Relaxed structures from a DFT study of interstitial H in amorphous In-Ga-Zn oxide (In:Ga:Zn = 2:1:3)

They can include metastable forms and reference structures, such as a clean host or a free molecule. Learned potentials proposed many of the starting structures, and made any amorphous part.

A periodic cell (Ga12HIn24O90Zn36, charge +1), relaxed in r2SCAN:
163
Lattice="12.6884 0 0 0 12.6884 0 0 0 12.6884" pbc="T T T"
O 4.378 5.496 0.032
Ga 6.186 5.985 0.072
Zn 8.891 10.308 0.141
O 1.453 1.801 0.321
In 6.059 2.385 0.554
Ga 1.214 3.611 0.581
O 12.22 12.234 0.561
O 6.981 0.285 0.676
O 2.189 9.439 0.746
O 4.171 11.936 0.71
O 12.081 3.826 0.772
O 12.078 9.625 0.814
O 5.616 7.816 0.893
Zn 8.337 4.173 0.953
Zn 11.067 5.467 1.014
O 8.827 8.42 1.024
In 0.626 7.983 1.375
Zn 3.882 8.395 1.44
In 8.821 0.958 1.543
O 9.519 11.568 1.539
Ga 3.475 5.473 1.635
O 4.401 2.439 1.736
O 7.201 5.853 1.674
In 6.009 11.277 1.653
O 10.861 1.487 1.781
Ga 11.3 11.079 1.82
In 0.456 0.834 1.983
O 2.224 4.2 2.003
O 2.577 7.055 2.021
Zn 7.129 8.39 2.03
Zn 2.9 10.901 1.954
Zn 3.825 0.7 2.058
O 7.453 2.626 2.108
O 11.678 6.87 2.126
O 9.748 4.464 2.192
Zn 10.227 8.22 2.323
O 4.393 9.836 2.644
O 2.241 12.556 2.802
O 7.254 10.152 2.916
In 11.101 3.136 3.006
O 4.625 5.204 3.104
O 10.675 9.889 3.246
Ga 6.345 5.819 3.302
O 12.252 11.985 3.299
O 5.351 12.621 3.284
Zn 6.606 1.473 3.44
O 0.331 2.419 3.401
Zn 4.198 3.297 3.455
O 0.62 8.321 3.615
O 8.271 0.453 3.66
Zn 1.388 4.031 3.748
Zn 9.226 5.327 3.799
In 8.915 11.097 3.786
O 6.502 7.624 3.902
Zn 2.256 7.227 4.038
O 9.717 7.227 4.028
Zn 5.008 8.915 4.251
O 11.086 4.794 4.435
In 11.884 6.797 4.385
In 12.608 10.138 4.371
O 7.487 5.15 4.611
O 1.115 5.734 4.551
O 5.577 2.54 4.683
Zn 11.637 0.562 4.769
Zn 2.169 12.453 4.818
O 2.682 2.973 4.869
O 10.548 2.243 4.984
O 1.816 10.586 5.12
O 3.685 7.683 5.231
In 8.171 7.962 5.156
In 5.354 11.986 5.267
Zn 8.918 1.09 5.439
O 10.115 12.162 5.376
Zn 6.87 3.674 5.656
O 8.427 9.908 5.658
O 0.623 0.674 5.837
O 4.96 10.058 5.819
O 11.483 9.369 5.943
O 3.667 0.311 6.006
Ga 11.072 3.758 5.963
Ga 1.313 2.382 6.074
In 4.243 2.451 6.325
Zn 0.918 5.638 6.544
O 11.976 6.668 6.529
In 2.984 9.601 6.53
Zn 10.164 10.612 6.533
O 7.929 2.31 6.621
O 6.917 12.259 6.595
O 0.084 3.622 6.679
O 5.238 4.333 6.758
H 8.441 6.087 6.835
In 4.223 6.47 6.863
O 8.452 7.038 7.042
O 10.008 4.609 7.19
O 1.428 8.244 7.285
Zn 7.501 10.574 7.317
O 2.56 5.38 7.408
O 2.482 2.28 7.523
Ga 12.447 8.984 7.452
Zn 12.569 12.648 7.591
Zn 6.857 1.025 7.874
O 0.136 10.751 7.947
Zn 8.738 3.441 7.997
O 11.124 1.187 8.053
O 3.867 8.275 8.1
O 5.041 1.597 8.16
In 10.713 6.422 8.161
O 9.339 11.121 8.214
In 3.217 0.343 8.309
O 3.199 10.927 8.313
O 5.715 6.336 8.381
Ga 5.614 4.519 8.592
Zn 9.592 0.331 8.713
Zn 2.346 3.933 8.674
O 6.902 9.337 8.705
O 11.452 8.285 8.849
Ga 2.244 7.834 8.925
O 1.174 0.159 9.094
O 7.194 3.849 9.115
In 7.354 7.323 9.061
In 4.902 9.922 9.168
In 11.778 2.779 9.275
O 7.964 0.89 9.497
Ga 1.078 10.995 9.579
O 9.779 3.278 9.725
O 4.172 4.079 9.7
O 9.186 6.555 9.698
O 1.023 3.14 9.823
O 11.855 5.264 9.766
Zn 9.543 10.353 9.891
O 2.108 6.353 9.973
Zn 4.78 2.23 10.054
O 1.411 9.094 10.056
O 5.396 11.676 10.245
O 3.339 1.046 10.445
Zn 10.077 4.963 10.594
O 12.148 10.869 10.718
In 7.936 2.766 10.774
In 1.325 1.336 10.926
Ga 0.57 5.787 10.89
In 11.95 8.771 10.858
O 4.368 8.871 10.895
O 11.825 1.454 11.076
Zn 3.396 5.267 11.078
O 9.856 9.081 11.239
O 6.136 1.703 11.28
O 6.92 7.135 11.325
O 2.078 11.386 11.274
O 9.236 11.76 11.29
In 7.113 12.333 11.251
Zn 2.73 9.47 11.539
Zn 3.941 12.168 11.488
Zn 11.089 12.377 11.516
In 8.941 7.347 11.887
Zn 5.955 8.863 11.928
O 1.687 4.8 11.983
O 12.649 7.178 12.007
O 6.875 4.208 12.259
O 9.692 5.507 12.352
O 9.079 2.357 12.493
O 6.932 10.41 12.48
Zn 0.655 10.853 12.515
Zn 11.024 2.374 12.624

A periodic cell (Ga12HIn24O90Zn36, charge +1), relaxed in HSE06:
163
Lattice="12.6884 0 0 0 12.6884 0 0 0 12.6884" pbc="T T T"
O 4.377 5.507 0.025
Ga 6.187 5.982 0.064
Zn 8.878 10.313 0.167
O 1.44 1.809 0.313
In 6.066 2.386 0.551
Ga 1.206 3.618 0.567
O 12.231 12.234 0.592
O 6.987 0.28 0.678
O 2.18 9.437 0.745
O 4.187 11.929 0.717
O 12.08 3.832 0.764
O 5.62 7.809 0.884
O 12.078 9.632 0.889
Zn 8.334 4.167 0.951
Zn 11.056 5.465 1.019
O 8.84 8.421 1.021
In 0.627 7.991 1.39
Zn 3.885 8.388 1.435
In 8.815 0.963 1.546
O 9.532 11.583 1.541
Ga 3.479 5.478 1.626
O 4.431 2.42 1.75
O 7.199 5.848 1.661
In 6.016 11.278 1.654
O 10.844 1.489 1.792
Ga 11.303 11.096 1.857
In 0.472 0.833 1.985
O 2.231 4.204 1.974
O 2.578 7.055 2.018
Zn 7.133 8.397 2.016
Zn 2.922 10.893 1.952
Zn 3.843 0.683 2.069
O 7.451 2.613 2.096
O 11.686 6.872 2.121
O 9.752 4.449 2.186
Zn 10.252 8.246 2.321
O 4.402 9.818 2.638
O 2.243 12.549 2.795
O 7.274 10.165 2.892
In 11.1 3.131 3.006
O 4.635 5.209 3.085
Ga 6.353 5.824 3.289
O 10.657 9.912 3.276
O 12.269 11.982 3.32
O 5.359 12.598 3.299
Zn 6.594 1.464 3.429
O 0.328 2.42 3.371
Zn 4.222 3.306 3.455
O 0.61 8.316 3.625
O 8.271 0.46 3.657
Zn 1.406 4.021 3.722
Zn 9.228 5.333 3.783
In 8.904 11.114 3.789
O 6.523 7.624 3.891
Zn 2.257 7.221 4.042
O 9.727 7.23 4.02
Zn 5.008 8.893 4.25
O 11.082 4.792 4.418
In 11.891 6.778 4.372
In 12.607 10.126 4.377
O 1.114 5.724 4.527
O 7.484 5.129 4.582
O 5.574 2.528 4.691
Zn 11.631 0.559 4.772
Zn 2.154 12.438 4.817
O 2.685 2.971 4.864
O 10.56 2.255 4.981
In 8.188 7.972 5.133
O 1.801 10.577 5.144
O 3.693 7.657 5.242
In 5.334 11.986 5.282
Zn 8.926 1.118 5.423
O 10.099 12.175 5.377
O 8.416 9.909 5.642
Zn 6.854 3.677 5.655
O 0.617 0.679 5.84
O 4.946 10.057 5.788
O 3.658 0.318 5.991
Ga 11.079 3.776 5.955
O 11.5 9.401 5.965
Ga 1.321 2.377 6.062
In 4.238 2.44 6.321
Zn 0.922 5.61 6.514
O 11.979 6.654 6.507
In 3 9.608 6.534
Zn 10.145 10.616 6.519
O 7.933 2.319 6.624
O 0.1 3.631 6.622
O 6.876 12.246 6.615
O 5.221 4.317 6.763
H 8.464 6.104 6.814
In 4.205 6.473 6.889
O 8.41 7.051 7.005
O 10.013 4.621 7.182
O 1.435 8.279 7.291
Zn 7.495 10.563 7.309
O 2.548 5.393 7.429
O 2.481 2.269 7.513
Ga 12.464 9.022 7.465
Zn 12.589 12.667 7.603
Zn 6.853 1.033 7.873
Zn 8.739 3.459 8.001
O 0.117 10.772 7.996
O 11.116 1.168 8.084
O 3.869 8.28 8.105
O 5.028 1.591 8.155
In 10.752 6.418 8.156
O 9.325 11.096 8.217
In 3.219 0.343 8.313
O 3.278 10.948 8.269
O 5.717 6.32 8.374
Ga 5.606 4.506 8.588
Zn 9.574 0.296 8.715
Zn 2.334 3.912 8.667
O 6.889 9.322 8.703
O 11.475 8.278 8.837
Ga 2.245 7.857 8.924
In 7.352 7.315 9.031
O 1.189 0.153 9.114
O 7.182 3.832 9.117
In 4.911 9.933 9.176
In 11.741 2.717 9.333
O 7.961 0.894 9.504
Ga 1.033 11.01 9.632
O 9.779 3.3 9.738
O 4.166 4.07 9.695
O 9.184 6.567 9.65
O 0.985 3.11 9.797
O 11.865 5.318 9.777
Zn 9.51 10.338 9.903
O 2.116 6.392 9.99
O 1.405 9.113 10.048
Zn 4.782 2.218 10.055
O 5.412 11.669 10.271
O 3.333 1.044 10.446
Zn 10.084 5.004 10.576
In 7.934 2.761 10.772
In 11.944 8.754 10.832
O 12.139 10.846 10.769
In 1.331 1.344 10.93
Ga 0.58 5.824 10.894
O 4.367 8.902 10.896
O 11.823 1.429 11.106
Zn 3.394 5.271 11.069
O 9.867 9.052 11.225
O 6.141 1.706 11.289
O 6.928 7.13 11.316
O 2.066 11.385 11.293
O 9.222 11.747 11.289
In 7.111 12.337 11.267
Zn 2.716 9.467 11.533
Zn 3.937 12.163 11.49
Zn 11.08 12.355 11.565
O 1.675 4.783 11.949
In 8.928 7.356 11.889
Zn 5.956 8.857 11.924
O 12.679 7.218 12.011
O 6.87 4.202 12.259
O 9.697 5.536 12.34
O 9.071 2.35 12.485
O 6.929 10.406 12.492
Zn 11.018 2.374 12.645
Zn 0.647 10.833 12.551

A periodic cell (Ga12HIn24O90Zn36, charge -1), relaxed in r2SCAN:
163
Lattice="12.6884 0 0 0 12.6884 0 0 0 12.6884" pbc="T T T"
Ga 6.178 5.982 0.055
Zn 8.886 10.321 0.121
O 1.407 1.838 0.233
Ga 1.187 3.648 0.516
O 12.194 12.254 0.515
In 6.08 2.374 0.576
O 6.989 0.296 0.692
O 12.051 3.847 0.714
O 2.194 9.447 0.747
O 4.165 11.984 0.708
O 12.086 9.658 0.806
Zn 8.34 4.17 0.945
O 5.612 7.827 0.94
Zn 11.054 5.5 0.968
O 8.829 8.45 1.022
In 0.606 8.007 1.367
Zn 3.887 8.427 1.477
O 9.518 11.572 1.511
In 8.841 0.947 1.567
Ga 3.475 5.497 1.598
O 7.204 5.813 1.635
O 4.404 2.476 1.726
In 5.992 11.307 1.651
O 10.882 1.506 1.766
Ga 11.292 11.09 1.796
In 0.445 0.857 1.919
O 2.206 4.236 1.924
Zn 2.895 10.924 1.925
O 2.579 7.074 2.005
Zn 3.825 0.74 2.067
O 7.477 2.625 2.131
O 11.651 6.885 2.119
Zn 7.15 8.433 2.06
O 9.768 4.479 2.165
Zn 10.164 8.211 2.393
O 4.394 9.89 2.661
O 2.232 12.586 2.766
O 7.229 10.216 2.914
In 11.133 3.161 2.976
O 4.635 5.223 3.06
O 10.677 9.906 3.236
O 5.359 0.005 3.276
O 0.376 2.453 3.334
Ga 6.352 5.864 3.264
O 12.269 11.99 3.263
Zn 6.667 1.496 3.493
Zn 4.285 3.32 3.455
O 0.627 8.329 3.594
O 8.307 0.434 3.686
Zn 1.453 4.046 3.703
Zn 9.235 5.364 3.755
O 6.552 7.644 3.83
In 8.901 11.034 3.846
Zn 2.301 7.271 4.043
O 9.683 7.244 4.08
Zn 5.096 8.925 4.261
In 12.622 10.143 4.347
In 11.886 6.798 4.394
O 11.053 4.787 4.453
O 1.151 5.756 4.469
O 7.499 5.169 4.563
O 5.651 2.6 4.715
Zn 11.651 0.509 4.75
O 2.775 2.982 4.808
Zn 2.193 12.447 4.78
O 10.617 2.203 4.946
O 1.843 10.589 5.083
O 3.72 7.755 5.228
In 5.37 12.039 5.251
In 8.079 7.69 5.435
O 10.137 12.107 5.398
Zn 8.974 1.07 5.464
Zn 6.931 3.76 5.716
O 8.427 9.772 5.657
O 0.652 0.663 5.806
O 5.019 10.116 5.809
Ga 11.207 3.694 5.927
O 11.535 9.342 5.923
O 3.675 0.356 5.966
Ga 1.415 2.344 5.989
In 4.317 2.518 6.346
O 0.262 3.655 6.496
Zn 1.108 5.692 6.471
O 12.098 6.604 6.501
In 3.047 9.605 6.481
Zn 10.142 10.501 6.53
O 7.99 2.337 6.613
O 6.956 12.269 6.564
H 9.295 7.063 6.845
O 5.357 4.364 6.858
In 4.566 6.606 6.916
O 6.63 7.233 6.857
O 1.496 8.268 7.238
Zn 7.478 10.519 7.234
O 2.756 5.496 7.353
Ga 12.511 8.991 7.434
O 2.536 2.316 7.481
O 10.399 4.28 7.457
Zn 12.545 12.661 7.585
Zn 6.906 1.031 7.861
O 0.167 10.761 7.919
O 11.096 1.189 8.026
Zn 8.75 3.46 8.026
In 10.678 6.445 8.03
O 5.071 1.558 8.146
O 3.952 8.371 8.102
O 9.314 11.089 8.179
In 3.211 0.368 8.267
O 3.215 10.962 8.291
Zn 2.341 4.023 8.583
Zn 9.611 0.251 8.729
Ga 5.547 4.486 8.729
O 11.502 8.255 8.791
In 7.144 7.269 8.944
Ga 2.321 7.821 8.86
O 7.063 9.457 8.93
O 1.176 0.166 9.05
O 5.346 6.258 9.029
In 11.664 2.933 9.122
O 7.171 3.801 9.109
In 4.928 9.987 9.206
O 7.981 0.888 9.493
O 9.049 6.575 9.537
Ga 1.139 10.99 9.54
O 0.937 3.194 9.649
O 4.067 3.925 9.728
O 9.724 3.312 9.832
O 11.804 5.361 9.759
Zn 9.017 10.191 9.818
O 2.101 6.351 9.909
O 1.443 9.077 9.985
Zn 4.771 2.139 10.06
O 5.374 11.745 10.254
O 3.269 1.039 10.426
Zn 10.002 5.078 10.515
O 12.209 10.881 10.7
In 1.244 1.44 10.807
In 7.919 2.759 10.791
Ga 0.547 5.854 10.845
In 11.894 8.814 10.768
O 4.377 8.929 10.916
O 11.765 1.462 10.994
Zn 3.413 5.29 11.003
O 9.8 9.072 11.159
O 2.104 11.337 11.248
O 9.186 11.706 11.219
O 6.127 1.682 11.299
In 7.103 12.35 11.264
O 6.897 7.138 11.372
Zn 11.06 12.345 11.4
Zn 2.689 9.418 11.524
Zn 3.888 12.187 11.489
O 1.658 4.813 11.896
In 8.893 7.378 11.865
O 12.654 7.255 11.966
Zn 5.948 8.848 11.963
O 6.863 4.181 12.252
O 9.669 5.55 12.316
O 9.056 2.331 12.522
O 6.915 10.423 12.479
Zn 0.643 10.879 12.473
Zn 11.008 2.367 12.564
O 4.365 5.524 12.675

A periodic cell (Ga12HIn24O90Zn36, charge -1), relaxed in HSE06:
163
Lattice="12.6884 0 0 0 12.6884 0 0 0 12.6884" pbc="T T T"
Ga 6.18 5.971 0.052
Zn 8.865 10.337 0.147
O 1.392 1.847 0.223
Ga 1.18 3.654 0.51
O 12.206 12.251 0.539
In 6.085 2.366 0.572
O 6.993 0.289 0.692
O 12.051 3.85 0.716
O 2.183 9.443 0.737
O 4.176 11.981 0.711
O 5.611 7.819 0.937
O 12.086 9.663 0.877
Zn 8.332 4.157 0.955
Zn 11.043 5.493 0.973
O 8.838 8.468 1.039
In 0.604 8.011 1.377
Zn 3.884 8.422 1.466
O 9.533 11.593 1.507
In 8.838 0.95 1.567
Ga 3.479 5.501 1.596
O 7.204 5.808 1.626
O 4.434 2.456 1.743
In 5.993 11.308 1.651
O 10.87 1.507 1.774
Ga 11.294 11.107 1.829
In 0.454 0.857 1.917
O 2.216 4.236 1.905
Zn 2.912 10.918 1.916
O 2.576 7.074 1.999
Zn 3.839 0.724 2.078
O 7.474 2.607 2.12
O 11.657 6.886 2.113
Zn 7.14 8.448 2.055
O 9.771 4.465 2.166
Zn 10.187 8.234 2.407
O 4.402 9.875 2.647
O 2.229 12.58 2.756
O 7.247 10.236 2.893
In 11.132 3.152 2.978
O 4.644 5.228 3.049
O 0.372 2.453 3.305
Ga 6.361 5.869 3.256
O 10.659 9.934 3.266
O 12.284 11.987 3.281
O 5.363 12.669 3.292
Zn 6.655 1.483 3.482
Zn 4.304 3.329 3.459
O 0.613 8.324 3.597
O 8.309 0.44 3.683
Zn 1.468 4.033 3.687
Zn 9.239 5.365 3.753
O 6.565 7.644 3.821
In 8.89 11.051 3.855
Zn 2.297 7.269 4.04
O 9.692 7.241 4.078
Zn 5.089 8.909 4.256
O 11.055 4.776 4.443
O 1.154 5.748 4.447
In 11.893 6.772 4.378
In 12.621 10.13 4.35
O 7.496 5.149 4.54
O 5.648 2.583 4.722
Zn 11.65 0.507 4.753
O 2.78 2.979 4.807
Zn 2.177 12.433 4.777
O 10.634 2.211 4.946
O 1.827 10.581 5.102
O 3.718 7.744 5.233
In 5.348 12.041 5.268
Zn 8.984 1.099 5.449
In 8.09 7.707 5.419
O 10.124 12.123 5.402
O 8.422 9.78 5.648
Zn 6.915 3.761 5.711
O 0.649 0.67 5.814
O 5.002 10.118 5.774
Ga 11.222 3.702 5.926
O 11.552 9.378 5.942
O 3.664 0.367 5.952
Ga 1.43 2.339 5.987
In 4.316 2.504 6.345
O 0.285 3.662 6.449
Zn 1.115 5.671 6.445
O 12.098 6.588 6.472
In 3.06 9.608 6.482
Zn 10.133 10.512 6.522
O 7.995 2.347 6.614
O 6.916 12.267 6.581
H 9.297 7.076 6.819
O 6.627 7.236 6.818
O 5.34 4.351 6.858
In 4.562 6.615 6.925
O 1.497 8.298 7.238
Zn 7.483 10.529 7.231
O 2.748 5.521 7.375
Ga 12.524 9.027 7.446
O 2.542 2.308 7.479
O 10.415 4.274 7.458
Zn 12.566 12.686 7.601
Zn 6.903 1.045 7.865
Zn 8.758 3.465 8.034
In 10.695 6.445 8
O 0.143 10.783 7.965
O 11.094 1.184 8.063
O 5.059 1.555 8.145
O 3.95 8.371 8.105
O 3.305 10.981 8.237
O 9.306 11.073 8.185
In 3.217 0.364 8.276
Zn 2.344 4.012 8.579
Zn 9.603 0.229 8.737
Ga 5.551 4.484 8.721
Ga 2.317 7.829 8.849
O 11.516 8.246 8.771
In 7.171 7.271 8.881
O 7.05 9.444 8.918
O 5.39 6.259 8.997
O 1.193 0.156 9.073
O 7.158 3.769 9.109
In 11.638 2.908 9.168
In 4.934 9.989 9.21
O 7.982 0.89 9.502
O 9.047 6.563 9.456
O 0.915 3.172 9.627
Ga 1.081 10.999 9.594
O 4.073 3.935 9.726
O 9.719 3.337 9.85
O 11.81 5.39 9.764
Zn 8.991 10.176 9.826
O 2.105 6.384 9.93
O 1.434 9.091 9.968
Zn 4.769 2.139 10.063
O 5.386 11.733 10.277
O 3.264 1.042 10.43
Zn 9.998 5.127 10.492
In 11.873 8.788 10.741
O 12.187 10.85 10.748
In 1.246 1.452 10.807
In 7.919 2.755 10.793
Ga 0.548 5.879 10.845
O 4.377 8.952 10.916
O 11.765 1.449 11.011
Zn 3.401 5.288 11.008
O 9.795 9.03 11.137
O 9.17 11.689 11.22
O 6.131 1.682 11.305
O 2.088 11.33 11.262
In 7.098 12.352 11.276
O 6.911 7.123 11.384
Zn 11.054 12.332 11.447
Zn 2.674 9.408 11.507
Zn 3.88 12.179 11.486
O 1.64 4.805 11.877
In 8.875 7.391 11.915
O 12.67 7.288 11.963
Zn 5.947 8.831 11.957
O 6.861 4.166 12.259
O 9.678 5.58 12.303
O 9.05 2.318 12.517
O 6.905 10.416 12.49
Zn 0.635 10.851 12.507
Zn 11.004 2.37 12.578
O 4.365 5.526 12.675

A periodic cell (Ga12In24O90Zn36), relaxed in r2SCAN:
162
Lattice="12.6884 0 0 0 12.6884 0 0 0 12.6884" pbc="T T T"
Ga 6.182 5.961 0.013
O 1.397 1.814 0.246
Zn 8.844 10.396 0.21
Ga 1.188 3.62 0.543
O 12.18 12.234 0.536
In 6.064 2.364 0.572
O 7.001 0.291 0.703
O 12.052 3.846 0.727
O 2.166 9.444 0.73
O 4.152 12.005 0.713
Zn 8.337 4.15 0.949
O 5.606 7.82 0.89
O 12.055 9.648 0.85
Zn 11.059 5.49 0.983
O 8.82 8.564 1.17
In 0.586 8.005 1.392
Zn 3.869 8.418 1.415
In 8.833 0.976 1.598
Ga 3.463 5.49 1.577
O 7.24 5.847 1.582
O 9.512 11.601 1.603
O 4.393 2.477 1.724
In 5.964 11.34 1.677
O 10.882 1.507 1.778
Ga 11.289 11.088 1.838
In 0.437 0.841 1.936
O 2.206 4.229 1.938
Zn 2.875 10.928 1.894
O 2.573 7.072 1.993
Zn 7.049 8.529 2.05
Zn 3.797 0.753 2.08
O 7.451 2.641 2.132
O 9.76 4.486 2.177
O 11.597 6.893 2.158
Zn 10.16 8.232 2.521
O 4.377 9.88 2.608
O 2.223 12.572 2.775
In 11.14 3.165 2.979
O 4.64 5.214 3.02
O 7.191 10.262 2.985
Ga 6.349 5.854 3.194
O 5.338 0.02 3.301
O 0.379 2.448 3.335
O 10.671 9.926 3.305
O 12.271 11.985 3.291
Zn 6.649 1.511 3.505
Zn 4.286 3.322 3.455
O 0.625 8.317 3.608
O 8.299 0.479 3.719
Zn 1.464 4.027 3.716
Zn 9.232 5.354 3.783
O 6.444 7.653 3.754
In 8.895 11.086 3.872
Zn 2.317 7.264 4.031
O 9.645 7.236 4.211
Zn 4.991 8.951 4.226
In 11.907 6.773 4.396
In 12.629 10.134 4.376
O 11.05 4.785 4.462
O 7.47 5.199 4.529
O 1.168 5.752 4.461
O 5.654 2.624 4.724
Zn 11.653 0.501 4.772
O 2.793 2.976 4.814
Zn 2.206 12.434 4.787
O 10.635 2.199 4.95
O 1.849 10.577 5.094
O 3.725 7.731 5.238
In 7.918 7.803 5.282
In 5.387 12.038 5.276
O 10.123 12.125 5.436
Zn 8.977 1.111 5.49
Zn 6.927 3.794 5.711
O 8.43 9.785 5.691
O 0.661 0.654 5.819
O 5.009 10.107 5.794
Ga 11.244 3.673 5.927
O 11.535 9.326 5.949
O 3.68 0.351 5.979
Ga 1.439 2.327 5.992
In 4.331 2.512 6.355
O 0.311 3.676 6.443
Zn 1.154 5.666 6.442
O 12.103 6.576 6.492
In 3.045 9.603 6.502
Zn 10.16 10.509 6.549
O 7.999 2.387 6.629
O 6.966 12.281 6.598
O 6.759 7.2 6.845
O 5.347 4.393 6.855
In 4.606 6.604 6.915
O 1.491 8.257 7.233
Zn 7.505 10.55 7.288
O 2.751 5.554 7.426
O 2.548 2.319 7.492
O 10.452 4.255 7.462
Ga 12.523 9.004 7.455
Zn 12.562 12.668 7.597
Zn 6.93 1.073 7.88
O 0.156 10.765 7.939
O 11.096 1.175 8.04
Zn 8.753 3.548 8.039
In 10.926 6.306 8.135
O 3.96 8.352 8.093
O 5.081 1.557 8.152
O 9.335 11.05 8.221
In 3.218 0.361 8.275
O 3.23 10.955 8.289
Zn 2.331 4.016 8.594
Zn 9.616 0.224 8.715
Ga 5.555 4.488 8.729
Ga 2.325 7.771 8.841
O 11.529 8.217 8.795
O 5.403 6.271 8.998
In 7.2 7.278 8.959
O 7.069 9.448 8.95
O 1.181 0.152 9.069
O 7.144 3.733 9.109
O 9.076 6.385 9.149
In 11.636 2.867 9.211
In 4.923 9.97 9.206
O 8.001 0.846 9.522
Ga 1.125 10.975 9.562
O 0.925 3.169 9.655
O 4.073 3.932 9.723
O 9.71 3.347 9.856
O 11.81 5.334 9.87
Zn 9.023 10.149 9.865
O 2.095 6.352 9.959
O 1.44 9.054 9.967
Zn 4.777 2.143 10.061
O 5.373 11.711 10.276
O 3.28 1.034 10.428
Zn 9.903 5.15 10.5
O 12.196 10.842 10.726
In 1.257 1.423 10.822
In 7.924 2.727 10.796
In 11.893 8.774 10.784
Ga 0.568 5.844 10.92
O 4.369 8.895 10.905
O 11.757 1.434 11.016
Zn 3.411 5.266 11.007
O 9.79 8.931 11.124
O 6.126 1.661 11.302
O 6.977 7.128 11.347
O 2.093 11.322 11.257
O 9.184 11.635 11.287
In 7.095 12.332 11.275
Zn 11.059 12.312 11.431
Zn 2.676 9.395 11.503
Zn 3.88 12.177 11.491
O 1.679 4.777 11.926
Zn 5.947 8.847 11.926
O 12.66 7.246 12.025
In 8.869 7.424 12.142
O 6.862 4.168 12.24
O 9.67 5.579 12.318
O 9.058 2.338 12.54
O 6.893 10.406 12.527
Zn 0.633 10.853 12.498
Zn 11.01 2.357 12.584
O 4.37 5.52 12.663

A periodic cell (Ga12HIn24O90Zn36, charge +1), relaxed in r2SCAN:
163
Lattice="12.6884 0 0 0 12.6884 0 0 0 12.6884" pbc="T T T"
O 4.386 5.491 0.073
Ga 6.191 6.003 0.089
Zn 8.897 10.201 0.158
O 1.485 1.835 0.344
In 6.062 2.39 0.55
O 7.014 0.28 0.617
Ga 1.227 3.639 0.626
O 12.298 12.238 0.554
O 12.104 9.62 0.75
O 4.198 11.938 0.712
O 12.09 3.822 0.801
O 2.207 9.459 0.769
Zn 8.353 4.168 0.929
O 5.624 7.844 0.899
Zn 11.084 5.48 0.982
O 8.827 8.333 1.034
In 0.634 7.986 1.379
O 9.572 11.557 1.375
In 8.838 0.941 1.505
Zn 3.901 8.413 1.468
In 6.041 11.285 1.6
O 10.873 1.469 1.737
O 4.404 2.452 1.736
Ga 3.483 5.487 1.672
O 7.189 5.863 1.71
Ga 11.328 11.076 1.769
In 0.483 0.845 1.992
O 2.585 7.072 2.039
Zn 2.933 10.91 1.992
Zn 3.85 0.703 2.065
O 7.474 2.608 2.091
O 2.223 4.224 2.066
O 11.687 6.86 2.127
Zn 7.143 8.33 2.071
O 9.756 4.47 2.162
Zn 10.219 8.195 2.34
O 4.412 9.842 2.682
O 7.29 10.148 2.803
O 2.262 12.568 2.823
In 11.098 3.121 2.954
O 4.618 5.217 3.154
O 10.679 9.895 3.195
Ga 6.342 5.83 3.343
O 12.261 11.981 3.28
O 5.373 12.622 3.26
Zn 6.623 1.476 3.437
O 0.324 2.437 3.406
Zn 4.168 3.301 3.457
O 8.28 0.409 3.601
O 0.602 8.327 3.618
Zn 9.217 5.333 3.74
Zn 1.362 4.065 3.814
In 8.903 11.049 3.768
Zn 2.247 7.25 4.037
O 9.727 7.21 4.044
O 6.532 7.623 3.977
Zn 5.037 8.917 4.289
O 11.1 4.761 4.415
In 11.869 6.78 4.384
In 12.59 10.145 4.368
O 7.51 5.135 4.617
O 1.101 5.776 4.63
O 5.545 2.531 4.673
Zn 11.627 0.541 4.762
Zn 2.144 12.46 4.84
O 10.511 2.205 4.932
O 2.62 2.983 4.926
O 1.805 10.579 5.127
O 3.664 7.707 5.246
In 5.319 12.002 5.245
In 8.213 7.83 5.316
O 10.108 12.119 5.326
Zn 8.893 1.02 5.421
Zn 6.847 3.668 5.647
O 8.399 9.86 5.585
O 4.933 10.084 5.84
O 0.603 0.664 5.854
Ga 11.079 3.697 5.899
O 3.645 0.325 6.02
O 11.507 9.391 5.977
Ga 1.267 2.379 6.153
In 4.215 2.473 6.335
O 11.85 6.594 6.538
In 2.957 9.611 6.548
Zn 10.103 10.582 6.499
O 6.931 12.251 6.521
O 7.907 2.284 6.567
H 9.26 5.222 6.615
Zn 0.96 6.016 6.652
O 5.239 4.338 6.763
O 12.576 3.402 6.896
In 4.23 6.479 6.854
O 9.852 4.578 7.056
O 8.644 7.052 7.161
Zn 7.473 10.541 7.249
O 1.346 8.142 7.324
O 2.556 5.386 7.369
Ga 12.449 9.084 7.517
O 2.469 2.311 7.568
Zn 12.554 12.622 7.619
Zn 6.843 0.978 7.828
O 0.316 10.775 7.934
Zn 8.703 3.251 8.026
O 11.04 1.015 8.117
O 5.039 1.599 8.146
O 3.827 8.301 8.082
In 10.6 6.665 8.176
O 9.279 11.029 8.173
In 3.217 0.368 8.331
O 5.69 6.369 8.378
O 3.176 10.941 8.358
Ga 5.627 4.551 8.596
Zn 2.33 3.996 8.691
O 6.863 9.326 8.65
In 7.412 7.311 8.92
O 11.351 8.519 8.903
Zn 9.59 0.15 9.012
Ga 2.259 7.829 8.967
O 1.181 0.21 9.127
In 11.82 2.66 9.142
O 7.228 3.928 9.121
In 4.91 9.933 9.171
O 7.921 1.002 9.446
O 9.854 3.3 9.628
Ga 1.196 11.016 9.598
O 4.182 4.097 9.697
O 11.87 5.491 9.702
O 0.977 3.236 9.839
O 9.189 6.597 9.776
Zn 9.584 10.172 9.791
Zn 4.807 2.249 10.036
O 2.152 6.318 9.97
O 1.435 9.073 10.083
O 5.422 11.709 10.213
O 3.353 1.087 10.465
Zn 10.178 4.969 10.53
O 12.257 10.887 10.729
In 7.944 2.826 10.77
In 1.349 1.433 10.935
Ga 0.587 5.799 10.877
O 4.405 8.861 10.888
O 9.345 11.892 10.932
In 11.98 8.82 10.963
O 11.864 1.474 11.064
Zn 3.417 5.253 11.115
In 7.169 12.357 11.186
O 6.147 1.736 11.277
O 6.915 7.109 11.341
O 9.85 9.113 11.317
O 2.186 11.355 11.266
Zn 3.993 12.2 11.484
Zn 11.173 12.366 11.488
Zn 2.78 9.443 11.566
In 8.939 7.301 11.868
Zn 6.011 8.846 11.904
O 1.69 4.819 12.012
O 0.009 7.185 12.033
O 6.881 4.222 12.277
O 9.732 5.458 12.306
O 7.001 10.423 12.384
O 9.1 2.376 12.457
Zn 0.756 10.882 12.524
Zn 11.046 2.386 12.588
